Relaxed crystal structures

PtVO4 (C2/m), relaxed in r2SCAN+U:
{"group": "I2/m", "cell": {"a": 10.458, "b": 3.079, "c": 9.409, "beta": 93.52}, "sites": [["Pt", "4i", 0.3525, 0, 0.1729], ["V", "4i", 0.8463, 0, 0.3333], ["O", "4i", 0.1591, 0, 0.1882], ["O", "4i", 0.7809, 0, 0.1534], ["O", "4i", 0.5433, 0, 0.1739], ["O", "4i", 0.8562, 0, 0.5381]]}

PtVO4 (Pmc21), relaxed in r2SCAN+U:
{"group": "Pmc2_1", "cell": {"a": 3.031, "b": 4.676, "c": 9.578}, "sites": [["Pt", "2a", 0, 0.7964, 0.137], ["V", "2b", 0.5, 0.6983, 0.8602], ["O", "2a", 0, 0.5442, 0.9692], ["O", "2b", 0.5, 0.9675, 0.0313], ["O", "2a", 0, 0.092, 0.2878], ["O", "2b", 0.5, 0.5951, 0.2355]]}

PtVO4 (P21/m), relaxed in r2SCAN+U:
{"group": "P2_1/m", "cell": {"a": 4.519, "b": 3.081, "c": 9.569, "beta": 86.52}, "sites": [["Pt", "2e", 0.0283, 0.25, 0.1376], ["V", "2e", 0.4905, 0.75, 0.3711], ["O", "2e", 0.7733, 0.25, 0.9688], ["O", "2e", 0.3112, 0.25, 0.2892], ["O", "2e", 0.8118, 0.75, 0.2292], ["O", "2e", 0.2939, 0.75, 0.5389]]}

Pt2VO6 (C2/m), relaxed in r2SCAN+U:
{"group": "C2/m", "cell": {"a": 14.37, "b": 3.086, "c": 4.437, "beta": 93.49}, "sites": [["Pt", "4i", 0.3417, 0, 0.469], ["V", "2a", 0, 0, 0], ["O", "4i", 0.0953, 0, 0.3175], ["O", "4i", 0.2294, 0, 0.7304], ["O", "4i", 0.442, 0, 0.1811]]}

Pt2VO6 (P2/m), relaxed in r2SCAN+U:
{"group": "P2/m", "cell": {"a": 14.381, "b": 3.083, "c": 4.46, "beta": 93.33}, "sites": [["Pt", "1a", 0, 0, 0], ["Pt", "1e", 0.5, 0.5, 0], ["Pt", "2m", 0.3153, 0, 0.0578], ["V", "2n", 0.1575, 0.5, 0.5294], ["O", "2n", 0.2522, 0.5, 0.846], ["O", "2n", 0.0621, 0.5, 0.2129], ["O", "2m", 0.2151, 0, 0.3461], ["O", "2m", 0.099, 0, 0.7062], ["O", "2m", 0.4283, 0, 0.8027], ["O", "2n", 0.3868, 0.5, 0.2535]]}

Pt2VO6 (C2/m), relaxed in r2SCAN+U:
{"group": "C2/m", "cell": {"a": 43.179, "b": 3.082, "c": 4.467, "beta": 93.01}, "sites": [["V", "2a", 0, 0, 0], ["V", "4i", 0.1048, 0, 0.0522], ["Pt", "4i", 0.5524, 0, 0.5258], ["Pt", "4i", 0.6573, 0, 0.5781], ["Pt", "4i", 0.2189, 0, 0.5238], ["O", "4i", 0.0316, 0, 0.3145], ["O", "4i", 0.5194, 0, 0.8207], ["O", "4i", 0.073, 0, 0.7372], ["O", "4i", 0.5853, 0, 0.2298], ["O", "4i", 0.6238, 0, 0.8667], ["O", "4i", 0.1364, 0, 0.3658], ["O", "4i", 0.1808, 0, 0.7742], ["O", "4i", 0.6953, 0, 0.3256], ["O", "4i", 0.7427, 0, 0.7201]]}

Pt2VO6 (P42/mnm), relaxed in r2SCAN+U:
{"group": "P4_2/mnm", "cell": {"a": 4.51, "c": 9.3}, "sites": [["Pt", "4e", 0, 0, 0.3324], ["V", "2a", 0, 0, 0], ["O", "4f", 0.3017, 0.3017, 0], ["O", "8j", 0.3105, 0.3105, 0.3389]]}
